Relaxed structures from a DFT study of a regular Si-Si bond near the interface of SiO2 on Si(001)

They can include metastable forms and reference structures, such as a clean host or a free molecule. Learned potentials proposed many of the starting structures, and made any amorphous part.

A reaction's end (H8O87Si166), relaxed in r2SCAN:
261
Lattice="12.1738 0 0 0 12.1738 0 -0.3008 0.1299 29.8115" pbc="T T T"
Si 9.334 11.244 0.123
O 3.794 1.381 0.175
O 5.628 5.97 0.277
H 9.166 7.124 0.378
Si 2.582 8.99 0.445
O 10.364 10.034 0.406
Si 2.242 0.925 0.521
Si 11.893 7.654 0.489
Si 7.077 10.562 0.624
Si 5.264 1.919 0.682
Si 11.882 3.893 0.734
Si 7.091 6.611 0.686
Si 4.159 5.463 0.797
Si 9.534 3.239 0.884
O 9.882 0.219 1.112
Si 2.318 10.999 1.696
Si 10.9 9.349 1.816
Si 6.08 0.08 1.921
Si 8.307 4.957 1.911
Si 3.425 7.349 1.946
Si 1.07 2.404 1.95
Si 12.062 5.879 1.95
Si 7.108 8.591 1.954
Si 4.709 3.654 2.129
Si 9.63 1.371 2.252
Si 0.461 10.389 3.125
Si 4.146 11.568 3.167
Si 10.154 5.562 3.299
Si 1.659 6.647 3.325
Si 5.267 7.995 3.305
Si 9.021 9.053 3.276
Si 7.76 0.678 3.444
Si 2.834 3.076 3.376
Si 6.582 4.276 3.375
Si 11.545 1.772 3.467
Si 3.493 1.185 4.614
Si 1.047 8.56 4.574
Si 8.409 10.926 4.64
Si 10.816 3.697 4.653
Si 2.307 4.901 4.74
Si 5.952 6.151 4.658
Si 9.597 7.32 4.736
Si 4.697 9.805 4.659
Si 12.081 12.077 4.711
Si 7.153 2.483 4.778
Si 1.719 0.57 6.041
Si 5.293 1.829 6.035
Si 0.453 4.299 6.045
Si 4.153 5.509 6.049
Si 11.449 7.96 6.028
Si 2.87 9.15 5.992
Si 6.565 10.353 6.01
Si 10.214 11.534 6.037
Si 9.021 3.071 6.062
Si 7.761 6.718 6.062
Si 9.627 1.219 7.381
Si 1.084 2.44 7.364
Si 4.733 3.664 7.398
Si 8.392 4.89 7.417
Si 12.051 6.127 7.398
Si 3.522 7.341 7.385
Si 7.164 8.543 7.413
Si 10.82 9.743 7.429
Si 2.306 10.944 7.413
Si 5.957 12.183 7.381
Si 7.79 0.629 8.736
Si 11.445 1.841 8.746
Si 2.904 3.063 8.741
Si 6.562 4.262 8.766
Si 10.228 5.509 8.76
Si 1.708 6.712 8.754
Si 5.347 7.926 8.773
Si 8.993 9.131 8.786
Si 0.476 10.371 8.775
Si 4.138 11.56 8.754
Si 3.524 1.234 10.096
Si 7.2 2.447 10.12
Si 10.858 3.679 10.114
Si 2.331 4.884 10.119
Si 5.951 6.083 10.141
Si 9.598 7.293 10.149
Si 1.083 8.53 10.108
Si 4.751 9.754 10.126
Si 8.396 10.988 10.111
Si 12.055 12.213 10.125
Si 1.709 0.647 11.487
Si 5.358 1.833 11.451
Si 9.027 3.091 11.479
Si 0.53 4.261 11.484
Si 4.133 5.481 11.527
Si 7.778 6.667 11.522
Si 11.442 7.908 11.475
Si 2.913 9.125 11.452
Si 6.575 10.384 11.476
Si 10.222 11.61 11.469
Si 9.649 1.284 12.831
Si -0.065 6.086 12.828
Si 7.158 8.537 12.806
Si 10.803 9.753 12.785
Si 2.3 10.951 12.779
Si 5.963 12.214 12.84
Si 1.155 2.469 12.903
Si 4.782 3.626 12.857
Si 8.415 4.854 12.934
Si 3.502 7.336 12.864
Si 8.965 9.18 14.138
Si 0.474 10.312 14.108
Si 4.109 11.539 14.145
Si 7.801 0.739 14.172
Si 11.466 1.881 14.225
Si 10.327 5.496 14.207
Si 5.343 7.966 14.183
Si 3.028 2.996 14.293
Si 6.55 4.216 14.297
Si 1.711 6.684 14.265
Si 8.347 11.057 15.445
Si -0.121 12.139 15.444
Si 5.953 6.157 15.515
Si 9.703 7.389 15.463
Si 3.57 1.09 15.643
Si 2.496 4.878 15.608
Si 1.034 8.535 15.58
Si 4.744 9.771 15.568
Si 10.9 3.69 15.65
Si 7.133 2.386 15.765
Si 7.923 6.585 16.677
Si 10.254 11.424 16.742
Si 1.761 0.092 16.831
Si 6.417 10.924 16.779
Si 8.872 3.548 16.916
Si 0.673 4.303 16.918
Si 11.239 8.454 16.914
Si 2.81 9.337 16.856
Si 5.523 1.043 17.011
Si 4.287 5.561 17.049
O 8.271 5.058 17.161
O 10.701 9.943 17.285
O 2.301 10.808 17.356
O 0.375 5.777 17.547
H 4.78 4.331 17.739
H 10.003 0.138 17.909
O 7.825 7.622 17.935
O 1.267 0.772 18.225
O 1.047 3.361 18.204
O 3.05 8.404 18.202
O 6.863 10.164 18.178
O 11.374 7.84 18.425
O 9.225 3.107 18.457
Si 4.135 7.289 18.698
Si 11.737 6.327 18.828
Si 7.012 8.688 18.828
O 10.386 5.47 18.989
O 5.522 8.084 18.993
Si 1.601 2.105 19.058
Si 4.626 1.358 19.223
O 3.213 2.2 19.246
Si 9.687 4.157 19.613
O 4.358 12.04 19.846
O 0.504 6.251 20.122
O 5.646 2.161 20.201
O 3.739 6.712 20.195
O 7.825 8.862 20.209
O 0.821 1.996 20.471
O 10.79 3.43 20.505
O 8.435 4.664 20.473
H 2.207 10.979 20.681
O 6.113 5.767 20.825
O 8.044 1.527 21.077
H 2.442 7.984 21.075
Si 3.528 11.419 21.12
O 10.627 0.899 21.176
Si 11.574 2.224 21.205
O 8.722 11.198 21.15
Si 4.751 6.384 21.445
Si 6.587 2.063 21.514
Si 8.182 9.722 21.53
Si 7.302 4.955 21.558
Si 0.615 6.877 21.606
Si 9.135 0.489 21.673
O 1.707 8.062 21.691
O 4.327 10.176 21.781
O 11.348 7.481 21.994
O 6.744 3.549 22.14
O 3.392 0.411 22.242
O 5.094 7.739 22.242
O 4.11 5.273 22.427
O 9.338 9.041 22.401
O 6.837 9.79 22.413
O 5.92 1.091 22.638
O 0.959 5.638 22.591
O 11.834 2.705 22.728
Si 5.329 9.28 22.663
O 7.804 5.862 22.806
Si 10.491 8.214 23.135
Si 4.408 1.161 23.245
O 3.989 2.715 23.25
O 10.021 4.625 23.21
O 9.042 0.607 23.289
Si 3.97 4.256 23.679
Si 11.065 3.573 23.856
Si 9.008 5.699 23.877
O 11.477 9.13 24.046
O 9.781 7.099 24.09
Si 1.18 5.345 24.159
O 5.092 9.421 24.268
O 11.351 0.292 24.397
O 2.546 4.53 24.383
Si 9.906 0.996 24.593
O 4.342 0.458 24.711
O -0.023 4.405 24.719
O 10.172 2.582 24.763
O 5.112 4.508 24.813
O 1.255 6.748 24.941
O 1.789 12.05 24.904
O 4.899 7.047 25.244
O 8.46 5.164 25.296
Si 5.543 8.507 25.531
Si 0.298 12.197 25.518
Si 11.281 9.424 25.64
O 7.168 8.454 25.703
O 9.67 9.589 25.717
Si 3.155 12.284 25.76
O 9.158 0.521 25.922
Si 5.018 5.62 25.984
O -0.137 10.767 26.17
Si 1.161 7.413 26.413
O 0.362 1.33 26.507
O -0.267 8.184 26.486
Si 8.289 9.325 26.512
O 2.33 8.523 26.57
O 2.957 1.384 26.75
O 3.353 10.998 26.715
Si 7.897 5.096 26.8
O 7.577 10.763 26.764
O 6.392 5.756 26.853
O 4.905 8.993 26.94
O 3.783 5.279 26.958
O 7.556 3.582 27.232
Si 8.314 12.146 27.164
Si 3.401 9.492 27.295
Si 1.583 1.927 27.431
O 1.756 3.548 27.545
O 1.365 6.195 27.48
O 7.224 1.05 27.667
Si 2.433 5.01 27.822
O 8.92 5.874 27.794
O 8.786 8.624 27.863
H 6.555 6.788 28.23
Si 7.284 2.494 28.394
O 9.303 11.835 28.402
Si 9.104 7.262 28.699
O 1.253 1.228 28.86
O 7.124 7.187 28.918
O 3.159 9.425 28.897
O 10.751 7.376 28.96
H -0.187 4.234 29.133
O 5.889 2.615 29.237
H 6.012 10.478 29.178
O 8.561 2.655 29.364
O 2.874 5.128 29.378
O 0.836 8.478 29.79

A reaction's end (H8O87Si166), relaxed in r2SCAN:
261
Lattice="12.1738 0 0 0 12.1738 0 -0.3008 0.1299 29.8115" pbc="T T T"
O 0.966 8.332 0.005
O 5.978 6.081 0.107
Si 9.373 11.286 0.111
O 3.746 1.388 0.225
Si 2.46 8.956 0.408
Si 2.2 0.923 0.542
O 10.437 10.141 0.504
Si 5.239 1.924 0.646
Si 4.487 5.562 0.636
Si 11.726 7.691 0.647
Si 7.126 10.59 0.623
Si 11.869 3.94 0.71
Si 7.461 6.636 0.684
Si 9.504 3.334 0.937
O 9.88 0.378 0.969
Si 2.306 10.987 1.686
Si 3.517 7.349 1.825
Si 6.104 0.106 1.897
Si 1.082 2.464 1.933
Si 7.204 8.614 1.931
Si 10.91 9.45 1.937
Si 12.093 5.879 1.997
Si 4.824 3.738 2.05
Si 8.412 5.021 2.089
Si 9.664 1.425 2.22
Si 4.17 11.577 3.134
Si 5.324 8.026 3.239
Si 0.514 10.424 3.181
Si 2.911 3.151 3.293
Si 1.762 6.653 3.263
Si 9.037 9.11 3.336
Si 7.797 0.706 3.415
Si 6.629 4.298 3.416
Si 10.254 5.588 3.42
Si 11.578 1.801 3.454
Si 3.539 1.236 4.552
Si 5.981 6.194 4.646
Si 1.124 8.558 4.554
Si 4.747 9.822 4.624
Si 10.872 3.694 4.704
Si 2.363 4.923 4.716
Si 8.433 10.983 4.664
Si 12.125 12.127 4.727
Si 7.201 2.493 4.785
Si 9.651 7.373 4.781
Si 1.78 0.625 6.019
Si 5.326 1.848 6.015
Si 0.521 4.318 6.05
Si 4.193 5.543 6.042
Si 11.523 7.992 6.035
Si 2.93 9.172 5.976
Si 6.59 10.385 6.009
Si 10.255 11.575 6.045
Si 9.057 3.086 6.082
Si 7.793 6.75 6.063
Si 5.979 0.036 7.378
Si 9.664 1.243 7.401
Si 1.142 2.468 7.373
Si 4.773 3.689 7.381
Si 8.423 4.917 7.416
Si -0.075 6.148 7.396
Si 3.561 7.368 7.382
Si 7.197 8.575 7.411
Si 10.875 9.778 7.425
Si 2.355 10.981 7.384
Si 7.817 0.651 8.736
Si 11.491 1.87 8.746
Si 2.955 3.092 8.744
Si 6.595 4.285 8.761
Si 10.266 5.534 8.751
Si 1.749 6.741 8.754
Si 5.383 7.952 8.771
Si 9.037 9.159 8.774
Si 0.528 10.412 8.763
Si 4.169 11.586 8.752
Si -0.078 0.069 10.124
Si 3.559 1.259 10.097
Si 7.229 2.471 10.117
Si 10.893 3.706 10.11
Si 2.37 4.912 10.116
Si 5.982 6.106 10.136
Si 9.633 7.318 10.137
Si 1.118 8.564 10.098
Si 4.78 9.779 10.122
Si 8.429 11.01 10.104
Si 2.944 9.15 11.448
Si 1.744 0.674 11.488
Si 5.389 1.857 11.452
Si 9.059 3.114 11.47
Si 0.564 4.289 11.476
Si 4.167 5.507 11.526
Si 7.811 6.69 11.512
Si 11.474 7.938 11.462
Si 6.606 10.407 11.468
Si 10.254 11.637 11.46
Si 5.992 0.061 12.835
Si 9.676 1.309 12.827
Si -0.037 6.114 12.816
Si 7.184 8.559 12.795
Si 10.827 9.778 12.774
Si 2.329 10.973 12.775
Si 1.184 2.496 12.898
Si 4.806 3.649 12.856
Si 8.443 4.876 12.924
Si 3.529 7.36 12.861
Si 8.987 9.206 14.128
Si 0.497 10.334 14.096
Si 4.138 11.561 14.14
Si 7.827 0.758 14.168
Si 11.493 1.913 14.217
Si 10.353 5.522 14.194
Si 5.371 7.988 14.176
Si 3.05 3.021 14.292
Si 6.577 4.236 14.288
Si 1.734 6.708 14.258
Si 9.72 7.412 15.448
Si 8.368 11.075 15.444
Si -0.102 12.163 15.425
Si 5.976 6.174 15.502
Si 3.589 1.111 15.636
Si 10.923 3.722 15.644
Si 2.506 4.901 15.607
Si 1.05 8.557 15.569
Si 4.772 9.791 15.563
Si 7.153 2.403 15.759
Si 7.944 6.6 16.665
Si 10.278 11.45 16.73
Si 1.772 0.113 16.814
Si 2.828 9.363 16.834
Si 6.442 10.935 16.789
Si 8.893 3.564 16.901
Si 0.685 4.334 16.931
Si 11.251 8.476 16.899
Si 5.54 1.055 17.004
Si 4.304 5.583 17.028
O 8.294 5.074 17.15
O 10.73 9.97 17.271
O 2.32 10.833 17.338
O 0.405 5.797 17.595
H 4.794 4.358 17.733
H 10.032 0.166 17.897
O 7.847 7.633 17.926
O 1.257 0.78 18.209
O 1.043 3.369 18.203
O 3.064 8.434 18.181
O 6.89 10.171 18.188
O 9.244 3.114 18.441
O 11.355 7.859 18.41
Si 4.142 7.31 18.667
Si 11.724 6.357 18.844
Si 7.028 8.687 18.828
Si 1.589 2.108 19.049
O 10.384 5.481 18.995
O 5.535 8.088 18.976
Si 4.611 1.353 19.202
O 3.201 2.198 19.237
Si 9.683 4.163 19.606
O 4.335 12.028 19.808
O 3.722 6.722 20.148
O 5.621 2.148 20.193
O 0.444 6.33 20.171
O 7.83 8.822 20.221
O 0.803 1.995 20.461
O 10.777 3.436 20.513
O 8.417 4.655 20.451
H 2.143 11.009 20.591
O 6.08 5.726 20.808
O 8.004 1.463 21.043
O 10.601 0.879 21.108
H 2.417 7.969 21.115
O 8.741 11.14 21.147
Si 3.473 11.395 21.055
Si 11.547 2.203 21.183
Si 4.714 6.362 21.401
Si 6.562 2.028 21.501
Si 7.278 4.926 21.539
Si 8.129 9.697 21.548
Si 9.122 0.452 21.628
Si 0.552 6.928 21.664
O 4.22 10.105 21.686
O 1.729 8.025 21.787
O 6.746 3.51 22.122
O 11.326 7.627 22.05
O 3.358 0.357 22.207
O 5.076 7.708 22.209
O 4.014 5.245 22.333
O 6.732 9.834 22.339
O 9.197 9.008 22.526
O 5.881 1.065 22.623
O 0.788 5.652 22.634
Si 5.244 9.267 22.601
O 11.777 2.628 22.729
O 7.778 5.829 22.789
O 9.046 0.591 23.243
Si 4.359 1.132 23.206
O 3.926 2.683 23.172
O 9.956 4.532 23.22
Si 10.399 8.212 23.223
Si 3.895 4.229 23.587
Si 11.017 3.497 23.86
Si 8.958 5.629 23.88
O 9.76 7.009 24.11
Si 1.093 5.298 24.172
O 11.294 9.129 24.22
O 4.983 9.432 24.201
O 2.469 4.486 24.291
O 11.313 0.201 24.432
Si 9.871 0.914 24.58
O 4.277 0.445 24.678
O -0.079 4.32 24.739
O 5.061 4.509 24.681
O 10.162 2.497 24.805
O 1.734 11.967 24.929
O 1.155 6.664 25.014
O 4.816 7.049 25.126
O 8.403 5.093 25.289
Si 5.443 8.503 25.454
O 7.07 8.501 25.601
Si 0.255 12.122 25.563
Si 3.114 12.256 25.747
Si 11.188 9.359 25.829
O 9.07 0.403 25.861
Si 4.958 5.619 25.859
O 9.598 9.42 26.099
O -0.217 10.73 26.279
O 0.352 1.288 26.518
Si 1.127 7.36 26.471
O 2.271 8.505 26.505
O 11.871 8.117 26.631
Si 8.079 9.268 26.622
O 2.929 1.366 26.728
O 3.326 10.985 26.715
Si 7.754 5.069 26.765
O 3.684 5.247 26.762
O 6.29 5.752 26.752
O 7.468 10.755 26.826
H 10.567 2.655 26.907
O 4.828 8.956 26.888
O 7.452 3.552 27.205
Si 8.295 12.103 27.18
Si 3.332 9.464 27.258
Si 1.577 1.908 27.444
O 1.77 3.527 27.604
O 1.383 6.183 27.574
O 7.291 1.036 27.763
O 10.323 2.487 27.824
Si 2.485 4.993 27.805
O 8.736 5.876 27.775
H 10.772 1.66 28.029
O 8.168 8.471 28.023
O 9.355 11.731 28.348
Si 7.202 2.516 28.41
Si 8.737 7.157 28.802
O 3.017 9.385 28.845
O 1.23 1.194 28.862
O 5.721 2.559 29.099
H -0.15 4.362 29.144
H 6.053 10.492 29.184
O 3.162 5.159 29.269
O 10.264 7.443 29.331
O 8.264 2.85 29.556

A reaction's end (H8O87Si166), relaxed in r2SCAN:
261
Lattice="12.1738 0 0 0 12.1738 0 -0.3008 0.1299 29.8115" pbc="T T T"
Si 9.331 11.244 0.125
O 3.798 1.385 0.166
O 5.601 5.959 0.218
O 9.195 7.116 0.358
O 10.379 10.034 0.364
Si 2.248 0.93 0.509
Si 12.013 7.719 0.46
Si 2.689 9.022 0.462
Si 7.123 6.564 0.551
Si 7.075 10.55 0.619
Si 5.268 1.915 0.68
Si 11.856 3.882 0.724
Si 4.163 5.46 0.772
Si 9.508 3.216 0.901
H 9.815 6.729 1
O 9.892 0.187 1.143
Si 2.346 11.018 1.702
Si 10.93 9.374 1.782
Si 6.087 0.076 1.916
Si 1.062 2.402 1.938
Si 8.22 4.903 1.913
Si 12.051 5.889 1.907
Si 3.45 7.339 1.947
Si 7.087 8.53 1.883
Si 4.697 3.654 2.118
Si 9.632 1.353 2.267
Si 0.476 10.404 3.111
Si 9.009 9.033 3.218
Si 4.161 11.577 3.175
Si 10.117 5.544 3.273
Si 1.651 6.661 3.301
Si 5.285 7.987 3.297
Si 7.757 0.667 3.447
Si 2.825 3.074 3.363
Si 6.544 4.246 3.404
Si 11.549 1.766 3.464
Si 3.492 1.19 4.613
Si 10.817 3.694 4.636
Si 1.041 8.566 4.56
Si 4.702 9.796 4.649
Si 8.411 10.901 4.614
Si 2.295 4.906 4.718
Si 5.948 6.148 4.659
Si 9.589 7.318 4.706
Si 12.086 12.075 4.709
Si 7.143 2.463 4.79
Si 1.721 0.568 6.038
Si 5.285 1.822 6.044
Si 0.448 4.303 6.032
Si 4.141 5.511 6.037
Si 11.439 7.958 6.007
Si 2.87 9.149 5.979
Si 6.568 10.344 5.998
Si 10.21 11.524 6.019
Si 9.019 3.07 6.051
Si 7.763 6.715 6.05
Si 9.626 1.213 7.364
Si 1.079 2.442 7.353
Si 4.724 3.667 7.39
Si 8.392 4.889 7.408
Si 12.045 6.13 7.384
Si 3.514 7.34 7.376
Si 7.163 8.538 7.404
Si 10.816 9.738 7.416
Si 2.305 10.94 7.405
Si 5.955 12.171 7.376
Si 7.789 0.627 8.725
Si 11.441 1.838 8.734
Si 2.898 3.063 8.733
Si 1.702 6.711 8.745
Si 4.136 11.553 8.748
Si 6.558 4.263 8.755
Si 10.226 5.509 8.751
Si 5.343 7.923 8.763
Si 8.991 9.129 8.778
Si 0.472 10.366 8.764
Si 3.52 1.232 10.085
Si 7.196 2.447 10.108
Si 10.855 3.676 10.104
Si 2.326 4.884 10.11
Si 5.948 6.082 10.133
Si 9.595 7.292 10.141
Si 1.078 8.529 10.101
Si 4.748 9.749 10.12
Si 8.395 10.988 10.102
Si 12.052 12.211 10.114
Si 5.354 1.833 11.44
Si 2.909 9.123 11.445
Si 1.705 0.645 11.478
Si 9.024 3.091 11.468
Si 0.525 4.26 11.475
Si 4.129 5.48 11.518
Si 7.774 6.666 11.514
Si 11.438 7.908 11.469
Si 6.573 10.384 11.467
Si 10.22 11.61 11.461
Si 9.647 1.285 12.823
Si 4.779 3.624 12.849
Si -0.069 6.084 12.82
Si 7.155 8.538 12.797
Si 10.801 9.754 12.778
Si 2.297 10.95 12.771
Si 5.96 12.214 12.831
Si 1.152 2.468 12.895
Si 8.412 4.853 12.925
Si 3.498 7.334 12.856
Si 8.961 9.181 14.129
Si 0.472 10.314 14.102
Si 4.105 11.54 14.137
Si 7.798 0.741 14.163
Si 11.464 1.884 14.22
Si 10.323 5.495 14.199
Si 5.339 7.966 14.174
Si 3.025 2.994 14.286
Si 6.547 4.216 14.289
Si 1.708 6.683 14.257
Si 8.343 11.057 15.435
Si -0.122 12.141 15.44
Si 5.95 6.157 15.506
Si 9.7 7.389 15.452
Si 3.567 1.089 15.637
Si 10.898 3.693 15.648
Si 2.494 4.878 15.599
Si 1.031 8.535 15.571
Si 4.739 9.771 15.559
Si 7.133 2.387 15.759
Si 7.92 6.587 16.667
Si 10.249 11.426 16.733
Si 1.759 0.092 16.829
Si 2.807 9.336 16.85
Si 6.412 10.926 16.768
Si 8.87 3.551 16.915
Si 0.674 4.307 16.915
Si 11.234 8.456 16.902
Si 5.521 1.044 17.002
Si 4.285 5.561 17.04
O 8.267 5.061 17.155
O 10.696 9.944 17.273
O 2.297 10.807 17.351
O 0.386 5.78 17.551
H 4.778 4.332 17.731
H 9.997 0.139 17.901
O 7.823 7.627 17.923
O 1.272 0.773 18.226
O 1.05 3.361 18.197
O 3.049 8.402 18.195
O 6.856 10.167 18.168
O 11.369 7.844 18.413
O 9.22 3.113 18.458
Si 4.134 7.287 18.693
Si 11.736 6.334 18.823
Si 7.009 8.691 18.817
O 10.388 5.472 18.978
O 5.521 8.083 18.984
Si 1.607 2.11 19.054
Si 4.63 1.36 19.216
O 3.22 2.206 19.24
Si 9.691 4.163 19.612
O 4.355 12.043 19.841
O 0.491 6.272 20.126
O 5.656 2.158 20.193
O 3.742 6.707 20.189
O 7.825 8.868 20.194
O 0.832 2.008 20.471
O 10.8 3.437 20.499
O 8.449 4.676 20.481
H 2.18 11.031 20.672
O 6.12 5.763 20.826
O 8.055 1.52 21.063
H 2.442 8.005 21.08
O 8.752 11.194 21.148
Si 3.512 11.435 21.113
O 10.643 0.908 21.173
Si 11.585 2.236 21.206
Si 4.757 6.384 21.44
Si 6.599 2.058 21.505
Si 8.166 9.732 21.517
Si 7.309 4.955 21.563
Si 0.606 6.902 21.607
Si 9.152 0.491 21.664
O 1.701 8.084 21.689
O 4.278 10.165 21.764
O 11.343 7.516 22
O 6.758 3.541 22.133
O 3.404 0.423 22.241
O 5.105 7.746 22.222
O 4.116 5.282 22.43
O 9.282 9.021 22.417
O 6.802 9.839 22.365
O 5.937 1.082 22.627
O 0.95 5.661 22.59
Si 5.309 9.293 22.638
O 11.842 2.719 22.729
O 7.801 5.856 22.82
Si 10.463 8.223 23.137
Si 4.428 1.167 23.241
O 4.027 2.724 23.247
O 10.013 4.618 23.218
O 9.056 0.616 23.28
Si 3.983 4.263 23.683
Si 11.072 3.581 23.864
Si 9.007 5.695 23.89
O 9.786 7.094 24.097
O 11.412 9.175 24.05
Si 1.195 5.353 24.151
O 5.084 9.428 24.244
O 11.369 0.289 24.381
O 2.54 4.504 24.36
Si 9.925 0.991 24.585
O 4.358 0.463 24.707
O -0.023 4.434 24.719
O 10.194 2.576 24.774
O 5.112 4.53 24.821
O 1.327 6.756 24.931
O 1.804 12.046 24.901
O 4.874 7.064 25.244
O 8.482 5.17 25.319
Si 5.543 8.514 25.505
Si 0.312 12.199 25.509
O 7.174 8.477 25.643
Si 11.295 9.427 25.655
Si 3.17 0.119 25.756
O 9.18 0.479 25.904
O 9.694 9.52 25.873
Si 5.031 5.643 26
O -0.132 10.776 26.171
Si 1.22 7.418 26.404
O -0.21 8.181 26.448
O 0.37 1.333 26.494
Si 8.247 9.302 26.543
O 2.377 8.53 26.606
O 2.964 1.398 26.736
O 3.369 11.017 26.721
Si 7.882 5.146 26.814
O 6.407 5.804 26.833
O 7.58 10.756 26.795
O 4.952 9.035 26.919
O 3.792 5.275 26.965
Si 8.32 12.151 27.157
O 7.578 3.639 27.29
Si 3.453 9.514 27.305
Si 1.589 1.932 27.419
O 1.751 3.551 27.533
O 1.378 6.197 27.471
O 7.238 1.083 27.612
Si 2.44 5.007 27.82
O 8.959 5.92 27.78
O 8.579 8.522 27.927
Si 7.291 2.501 28.395
O 9.295 11.863 28.411
Si 9.363 7.277 28.583
O 1.26 1.226 28.847
O 10.946 7.483 28.842
H 7.045 6.972 28.941
O 3.257 9.465 28.913
H -0.225 4.206 29.116
O 5.893 2.598 29.233
H 6.022 10.52 29.158
O 8.562 2.603 29.383
O 2.841 5.112 29.386
O 0.953 8.51 29.775
